Relaxed structures from a DFT study of a single Cu adatom at a close-packed step, with In in every second site of its edge, of Cu(100)

They can include metastable forms and reference structures, such as a clean host or a free molecule. Learned potentials proposed many of the starting structures, and made any amorphous part.

A clean slab (Cu78In2), relaxed in r2SCAN+rVV10 with the first 40 atoms held:
80
Lattice="10.0709 0 0 1.2589 11.4688 0 0 0 22.9" pbc="T T F"
Cu 1.259 7.6 2
Cu 3.777 7.6 2
Cu 6.294 7.6 2
Cu 8.812 7.6 2
Cu 1.259 10.087 2.391
Cu 3.777 10.087 2.391
Cu 6.294 10.087 2.391
Cu 8.812 10.087 2.391
Cu 2.518 1.105 2.782
Cu 5.035 1.105 2.782
Cu 7.553 1.105 2.782
Cu 10.071 1.105 2.782
Cu 2.518 3.593 3.172
Cu 5.035 3.593 3.172
Cu 7.553 3.593 3.172
Cu 10.071 3.593 3.172
Cu 2.518 6.08 3.563
Cu 5.035 6.08 3.563
Cu 7.553 6.08 3.563
Cu 10.071 6.08 3.563
Cu 2.518 8.567 3.954
Cu 5.035 8.567 3.954
Cu 7.553 8.567 3.954
Cu 10.071 8.567 3.954
Cu 2.518 11.054 4.345
Cu 5.035 11.054 4.345
Cu 7.553 11.054 4.345
Cu 10.071 11.054 4.345
Cu 1.259 2.073 4.736
Cu 3.777 2.073 4.736
Cu 6.294 2.073 4.736
Cu 8.812 2.073 4.736
Cu 1.259 4.56 5.127
Cu 3.777 4.56 5.127
Cu 6.294 4.56 5.127
Cu 8.812 4.56 5.127
Cu 1.259 7.047 5.517
Cu 3.777 7.047 5.517
Cu 6.294 7.047 5.517
Cu 8.812 7.047 5.517
Cu 1.26 9.537 5.925
Cu 3.777 9.533 5.929
Cu 6.295 9.537 5.925
Cu 8.813 9.533 5.929
Cu 2.517 0.533 6.319
Cu 5.036 0.539 6.313
Cu 7.553 0.533 6.319
Cu 10.071 0.539 6.313
Cu 2.517 3.021 6.699
Cu 5.037 3.021 6.699
Cu 7.553 3.021 6.699
Cu 10.073 3.021 6.699
Cu 2.518 5.512 7.084
Cu 5.037 5.512 7.084
Cu 7.554 5.512 7.084
Cu 10.073 5.512 7.084
Cu 2.522 8 7.461
Cu 5.032 7.999 7.461
Cu 7.557 8 7.461
Cu 10.068 7.999 7.461
Cu 2.509 10.539 7.911
Cu 5.039 10.533 7.907
Cu 7.545 10.539 7.911
Cu 10.074 10.533 7.907
Cu 1.259 1.533 8.236
Cu 3.777 1.52 8.233
Cu 6.294 1.533 8.236
Cu 8.813 1.52 8.233
Cu 1.261 4.005 8.608
Cu 3.78 3.977 8.602
Cu 6.297 4.005 8.608
Cu 8.815 3.977 8.602
Cu 3.778 6.422 8.988
Cu 8.814 6.422 8.988
Cu 1.26 6.479 8.991
Cu 6.295 6.479 8.991
Cu 1.257 8.944 9.339
Cu 6.292 8.944 9.339
In 3.774 9.013 9.774
In 8.809 9.013 9.774

A clean slab (Cu78In2), relaxed in PBEsol with the first 40 atoms held:
80
Lattice="10.08 0 0 1.26 11.4791 0 0 0 22.9206" pbc="T T F"
Cu 1.26 7.607 2.002
Cu 3.78 7.607 2.002
Cu 6.3 7.607 2.002
Cu 8.82 7.607 2.002
Cu 1.26 10.096 2.393
Cu 3.78 10.096 2.393
Cu 6.3 10.096 2.393
Cu 8.82 10.096 2.393
Cu 2.52 1.106 2.784
Cu 5.04 1.106 2.784
Cu 7.56 1.106 2.784
Cu 10.08 1.106 2.784
Cu 2.52 3.596 3.175
Cu 5.04 3.596 3.175
Cu 7.56 3.596 3.175
Cu 10.08 3.596 3.175
Cu 2.52 6.085 3.566
Cu 5.04 6.085 3.566
Cu 7.56 6.085 3.566
Cu 10.08 6.085 3.566
Cu 2.52 8.575 3.958
Cu 5.04 8.575 3.958
Cu 7.56 8.575 3.958
Cu 10.08 8.575 3.958
Cu 2.52 11.064 4.349
Cu 5.04 11.064 4.349
Cu 7.56 11.064 4.349
Cu 10.08 11.064 4.349
Cu 1.26 2.075 4.74
Cu 3.78 2.075 4.74
Cu 6.3 2.075 4.74
Cu 8.82 2.075 4.74
Cu 1.26 4.564 5.131
Cu 3.78 4.564 5.131
Cu 6.3 4.564 5.131
Cu 8.82 4.564 5.131
Cu 1.26 7.053 5.522
Cu 3.78 7.053 5.522
Cu 6.3 7.053 5.522
Cu 8.82 7.053 5.522
Cu 1.261 9.546 5.928
Cu 3.781 9.542 5.933
Cu 6.301 9.546 5.928
Cu 8.821 9.542 5.933
Cu 2.519 0.534 6.322
Cu 5.04 0.54 6.316
Cu 7.559 0.534 6.322
Cu 10.081 0.54 6.316
Cu 2.519 3.025 6.7
Cu 5.042 3.026 6.701
Cu 7.559 3.025 6.7
Cu 10.082 3.026 6.701
Cu 2.52 5.518 7.087
Cu 5.042 5.518 7.087
Cu 7.56 5.518 7.087
Cu 10.082 5.518 7.087
Cu 2.524 8.009 7.463
Cu 5.037 8.008 7.463
Cu 7.564 8.009 7.463
Cu 10.077 8.008 7.463
Cu 5.044 10.545 7.911
Cu 10.084 10.545 7.911
Cu 2.512 10.551 7.915
Cu 7.552 10.551 7.915
Cu 1.26 1.538 8.233
Cu 3.781 1.525 8.231
Cu 6.3 1.538 8.233
Cu 8.821 1.525 8.231
Cu 1.262 4.011 8.607
Cu 3.782 3.983 8.602
Cu 6.302 4.011 8.607
Cu 8.822 3.983 8.602
Cu 3.781 6.43 8.988
Cu 8.822 6.43 8.988
Cu 1.261 6.487 8.991
Cu 6.301 6.487 8.991
Cu 1.258 8.954 9.339
Cu 6.298 8.954 9.339
In 3.778 9.018 9.769
In 8.818 9.018 9.769

A clean slab (Cu78In2), relaxed in RPBE with the first 40 atoms held:
80
Lattice="10.3891 0 0 1.2986 11.8312 0 0 0 23.6236" pbc="T T F"
Cu 1.299 7.84 2.063
Cu 3.896 7.84 2.063
Cu 6.493 7.84 2.063
Cu 9.091 7.84 2.063
Cu 1.299 10.406 2.466
Cu 3.896 10.406 2.466
Cu 6.493 10.406 2.466
Cu 9.091 10.406 2.466
Cu 2.597 1.14 2.87
Cu 5.194 1.14 2.87
Cu 7.792 1.14 2.87
Cu 10.389 1.14 2.87
Cu 2.597 3.706 3.273
Cu 5.194 3.706 3.273
Cu 7.792 3.706 3.273
Cu 10.389 3.706 3.273
Cu 2.597 6.272 3.676
Cu 5.194 6.272 3.676
Cu 7.792 6.272 3.676
Cu 10.389 6.272 3.676
Cu 2.597 8.838 4.079
Cu 5.194 8.838 4.079
Cu 7.792 8.838 4.079
Cu 10.389 8.838 4.079
Cu 2.597 11.403 4.482
Cu 5.194 11.403 4.482
Cu 7.792 11.403 4.482
Cu 10.389 11.403 4.482
Cu 1.299 2.138 4.886
Cu 3.896 2.138 4.886
Cu 6.493 2.138 4.886
Cu 9.091 2.138 4.886
Cu 1.299 4.704 5.289
Cu 3.896 4.704 5.289
Cu 6.493 4.704 5.289
Cu 9.091 4.704 5.289
Cu 1.299 7.27 5.692
Cu 3.896 7.27 5.692
Cu 6.493 7.27 5.692
Cu 9.091 7.27 5.692
Cu 1.299 9.835 6.105
Cu 3.897 9.829 6.114
Cu 6.494 9.835 6.105
Cu 9.091 9.829 6.114
Cu 2.597 0.545 6.516
Cu 7.792 0.545 6.516
Cu 5.195 0.554 6.507
Cu 10.39 0.554 6.507
Cu 2.597 3.118 6.904
Cu 5.196 3.119 6.905
Cu 7.792 3.118 6.904
Cu 10.391 3.119 6.905
Cu 2.597 5.687 7.305
Cu 5.197 5.688 7.305
Cu 7.792 5.687 7.305
Cu 10.391 5.688 7.305
Cu 2.601 8.255 7.698
Cu 5.192 8.254 7.698
Cu 7.796 8.255 7.698
Cu 10.386 8.254 7.698
Cu 5.201 10.864 8.146
Cu 10.395 10.864 8.146
Cu 2.589 10.87 8.15
Cu 7.783 10.87 8.15
Cu 1.298 1.585 8.478
Cu 3.897 1.571 8.475
Cu 6.493 1.585 8.478
Cu 9.092 1.571 8.475
Cu 1.3 4.134 8.867
Cu 3.898 4.105 8.861
Cu 6.495 4.134 8.867
Cu 9.093 4.105 8.861
Cu 3.897 6.627 9.262
Cu 9.092 6.627 9.262
Cu 1.3 6.687 9.264
Cu 6.495 6.687 9.264
Cu 1.298 9.233 9.63
Cu 6.492 9.233 9.63
In 3.895 9.311 10.101
In 9.089 9.311 10.101
